Relaxed point defects in CaBiTl2 (P4/mmm)

Each is one defect in a periodic cell, named by the atoms that it adds and removes. Nearby atoms may have rearranged, and its site needn't be the most stable one. Unless it was free, the lattice is the bulk crystal's, which may come from another functional.

One Ca vacancy (Bi12Ca11Tl24), relaxed in r2SCAN+rVV10:
47
Lattice="9.4239 0 0 0 9.4239 0 0 0 15.8225" pbc="T T T"
Ca 4.712 0 0
Bi 2.361 2.361 0
Bi 7.063 2.361 0
Ca 0 4.712 0
Ca 4.712 4.712 0
Bi 2.361 7.063 0
Bi 7.063 7.063 0
Tl 2.288 0 2.479
Tl 7.136 0 2.479
Tl 0 2.288 2.479
Tl 0 7.136 2.479
Tl 4.712 2.344 2.63
Tl 2.344 4.712 2.63
Tl 7.08 4.712 2.63
Tl 4.712 7.08 2.63
Ca 0 0 5.184
Ca 4.712 0 5.237
Ca 0 4.712 5.237
Bi 2.355 2.355 5.26
Bi 7.069 2.355 5.26
Ca 4.712 4.712 5.297
Bi 2.355 7.069 5.26
Bi 7.069 7.069 5.26
Tl 2.345 0 7.911
Tl 7.079 0 7.911
Tl 0 2.345 7.911
Tl 4.712 2.341 7.911
Tl 2.341 4.712 7.911
Tl 7.083 4.712 7.911
Tl 0 7.079 7.911
Tl 4.712 7.083 7.911
Ca 4.712 4.712 10.525
Ca 0 0 10.639
Ca 4.712 0 10.586
Bi 2.355 2.355 10.563
Bi 7.069 2.355 10.563
Ca 0 4.712 10.586
Bi 2.355 7.069 10.563
Bi 7.069 7.069 10.563
Tl 4.712 2.344 13.192
Tl 2.344 4.712 13.192
Tl 7.08 4.712 13.192
Tl 4.712 7.08 13.192
Tl 2.288 0 13.343
Tl 7.136 0 13.343
Tl 0 2.288 13.343
Tl 0 7.136 13.343

One Tl vacancy (Bi12Ca12Tl23), relaxed in r2SCAN+rVV10:
47
Lattice="9.4239 0 0 0 9.4239 0 0 0 15.8225" pbc="T T T"
Ca 0 0.015 0.023
Ca 4.712 0.016 0.03
Bi 2.35 2.356 0.013
Bi 7.074 2.356 0.013
Ca 0 4.697 0.023
Ca 4.712 4.696 0.03
Bi 2.365 7.068 0.035
Bi 7.059 7.068 0.035
Tl 2.23 0.16 2.637
Tl 7.194 0.16 2.637
Tl 4.712 2.356 2.637
Tl 2.23 4.552 2.637
Tl 7.194 4.552 2.637
Tl 0 7.068 2.637
Tl 4.712 7.068 2.637
Ca 4.712 0.016 5.244
Ca 4.712 4.696 5.244
Bi 2.365 7.068 5.239
Bi 7.059 7.068 5.239
Ca 0 0.015 5.252
Bi 2.35 2.356 5.261
Bi 7.074 2.356 5.261
Ca 0 4.697 5.252
Tl 0 2.356 7.906
Tl 4.712 2.356 7.885
Tl 2.352 4.716 7.901
Tl 7.072 4.716 7.901
Tl 0 7.068 7.875
Tl 4.712 7.068 7.891
Tl 2.352 9.419 7.901
Tl 7.072 9.419 7.901
Ca 4.712 0.008 10.548
Bi 2.352 2.356 10.548
Bi 7.071 2.356 10.548
Ca 0 4.718 10.548
Ca 4.712 4.704 10.548
Bi 2.361 7.068 10.548
Bi 7.062 7.068 10.548
Ca 0 9.418 10.548
Tl 0 2.356 13.191
Tl 4.712 2.356 13.211
Tl 2.352 4.716 13.196
Tl 7.072 4.716 13.196
Tl 0 7.068 13.222
Tl 4.712 7.068 13.206
Tl 2.352 9.419 13.196
Tl 7.072 9.419 13.196

One Bi vacancy (Bi11Ca12Tl24), relaxed in r2SCAN+rVV10:
47
Lattice="9.4239 0 0 0 9.4239 0 0 0 15.8225" pbc="T T T"
Bi 7.068 2.356 0
Ca 4.752 4.752 0
Ca 9.383 4.752 0
Bi 2.356 7.068 0
Bi 7.068 7.068 0
Ca 4.752 9.383 0
Ca 9.383 9.383 0
Tl 2.356 0.047 2.583
Tl 0.047 2.356 2.583
Tl 4.665 2.356 2.583
Tl 2.356 4.665 2.583
Tl 7.068 4.721 2.647
Tl 4.721 7.068 2.647
Tl 9.415 7.068 2.647
Tl 7.068 9.415 2.647
Bi 2.356 2.356 5.249
Bi 7.068 2.356 5.199
Bi 2.356 7.068 5.199
Ca 0 0 5.294
Ca 4.712 0 5.294
Ca 0 4.712 5.294
Ca 4.712 4.712 5.294
Bi 7.068 7.068 5.289
Tl 7.068 0.016 7.911
Tl 4.726 2.356 7.911
Tl 9.41 2.356 7.911
Tl 2.356 4.726 7.911
Tl 7.068 4.696 7.911
Tl 0.016 7.068 7.911
Tl 4.696 7.068 7.911
Tl 2.356 9.41 7.911
Ca 0 0 10.528
Ca 4.712 0 10.528
Ca 0 4.712 10.528
Ca 4.712 4.712 10.528
Bi 7.068 7.068 10.533
Bi 2.356 2.356 10.573
Bi 7.068 2.356 10.624
Bi 2.356 7.068 10.624
Tl 2.356 0.047 13.24
Tl 0.047 2.356 13.24
Tl 4.665 2.356 13.24
Tl 2.356 4.665 13.24
Tl 7.068 4.721 13.175
Tl 4.721 7.068 13.175
Tl 9.415 7.068 13.175
Tl 7.068 9.415 13.175
